Relaxed crystal structures

Sm2SCl4 (C2/c), relaxed in r2SCAN:
{"group": "C2/c", "cell": {"a": 15.269, "b": 6.431, "c": 7.034, "beta": 98.04}, "sites": [["Sm", "8f", 0.1073, 0.2071, 0.0777], ["S", "4e", 0, 0.9346, 0.25], ["Cl", "8f", 0.0885, 0.3947, 0.425], ["Cl", "8f", 0.2202, 0.0806, 0.8194]]}

MoSCl (F-43m), relaxed in r2SCAN:
{"group": "F-43m", "cell": {"a": 9.76}, "sites": [["Mo", "16e", 0.6005, 0.6005, 0.6005], ["S", "16e", 0.3663, 0.3663, 0.3663], ["Cl", "16e", 0.8683, 0.8683, 0.8683]]}

NbSCl (R3m), relaxed in r2SCAN:
{"group": "R3m", "cell": {"a": 7.003, "c": 17.901}, "sites": [["Nb", "3a", 0, 0, 0.11], ["Nb", "9b", 0.1331, -0.1331, -0.036], ["S", "3a", 0, 0, -0.1357], ["S", "9b", -0.1722, 0.1722, 0.0479], ["Cl", "3a", 0, 0, 0.3648], ["Cl", "9b", 0.4928, -0.4928, -0.1207]]}

NbSCl (P21/m), relaxed in r2SCAN:
{"group": "P2_1/m", "cell": {"a": 6.05, "b": 3.417, "c": 6.279, "beta": 89.2}, "sites": [["Nb", "2e", 0.811, 0.25, -0.0123], ["S", "2e", 0.0867, 0.25, 0.2668], ["Cl", "2e", 0.4178, 0.25, 0.7873]]}

TaSCl (R3m), relaxed in r2SCAN:
{"group": "R3m", "cell": {"a": 6.966, "c": 17.876}, "sites": [["Ta", "3a", 0, 0, 0.1085], ["Ta", "9b", 0.1319, -0.1319, -0.0375], ["S", "3a", 0, 0, -0.1387], ["S", "9b", -0.1727, 0.1727, 0.0469], ["Cl", "3a", 0, 0, 0.3625], ["Cl", "9b", 0.4914, -0.4914, -0.1219]]}

TiSCl (I-4m2), relaxed in r2SCAN:
{"group": "I-4m2", "cell": {"a": 7.081, "c": 10.008}, "sites": [["Ti", "8i", 0.2166, 0, 0.1148], ["S", "8i", 0.2519, 0, -0.1227], ["Cl", "8i", 0.265, 0, 0.3677]]}

ZrSCl (I-4m2), relaxed in r2SCAN:
{"group": "I-4m2", "cell": {"a": 7.367, "c": 10.639}, "sites": [["Zr", "8i", 0.2102, 0, 0.1128], ["S", "8i", 0.2701, 0, -0.1161], ["Cl", "8i", 0.2633, 0, 0.3627]]}

ZrSCl (Pmmn), relaxed in r2SCAN:
{"group": "Pmmn", "origin": 2, "cell": {"a": 3.661, "b": 5.064, "c": 7.553}, "sites": [["Zr", "2a", 0.25, 0.25, 0.1095], ["S", "2b", 0.25, 0.75, 0.1343], ["Cl", "2b", 0.25, 0.75, 0.649]]}

Nb2SCl3 (C2/m), relaxed in r2SCAN:
{"group": "C2/m", "cell": {"a": 11.616, "b": 6.934, "c": 6.801, "beta": 95.03}, "sites": [["Nb", "4g", 0, 0.1985, 0], ["Nb", "4i", 0.216, 0, 0.0118], ["S", "4i", 0.0877, 0, 0.269], ["Cl", "4i", 0.5987, 0, 0.188], ["Cl", "8j", 0.8439, 0.2557, 0.237]]}

NbSCl (R3m), relaxed in PBEsol:
{"group": "R3m", "cell": {"a": 6.905, "c": 17.558}, "sites": [["Nb", "3a", 0, 0, 0.1102], ["Nb", "9b", 0.1353, -0.1353, -0.0362], ["S", "3a", 0, 0, -0.1371], ["S", "9b", -0.1751, 0.1751, 0.0477], ["Cl", "3a", 0, 0, 0.3659], ["Cl", "9b", 0.4935, -0.4935, -0.121]]}

Zr3S2Cl6 (P-3m1), relaxed in PBEsol:
{"group": "P-3m1", "cell": {"a": 7.095, "c": 6.273}, "sites": [["Zr", "3e", 0.5, 0, 0], ["S", "2d", "1/3", "2/3", 0.235], ["Cl", "6i", 0.1679, 0.8321, 0.763]]}

Mo3S2Cl6 (P3m1), relaxed in PBEsol:
{"group": "P3m1", "cell": {"a": 6.487, "c": 7.017}, "sites": [["Mo", "3d", 0.1381, -0.1381, 0], ["S", "1a", 0, 0, 0.2502], ["S", "1b", "1/3", "2/3", -0.1727], ["Cl", "3d", -0.1627, 0.1627, -0.234], ["Cl", "3d", 0.5027, -0.5027, 0.1884]]}

Mo3S2Cl6 (Cm), relaxed in PBEsol:
{"group": "Cm", "cell": {"a": 11.29, "b": 6.584, "c": 6.896, "beta": 107.56}, "sites": [["Mo", "2a", 0.1348, 0, 0], ["Mo", "4b", -0.073, 0.2004, -0.004], ["S", "2a", 0.0456, 0, 0.2626], ["S", "2a", -0.2088, 0, -0.2421], ["Cl", "4b", 0.0334, 0.2397, -0.2497], ["Cl", "2a", 0.2951, 0, -0.1953], ["Cl", "2a", 0.537, 0, 0.1889], ["Cl", "4b", 0.286, 0.2497, 0.2011]]}
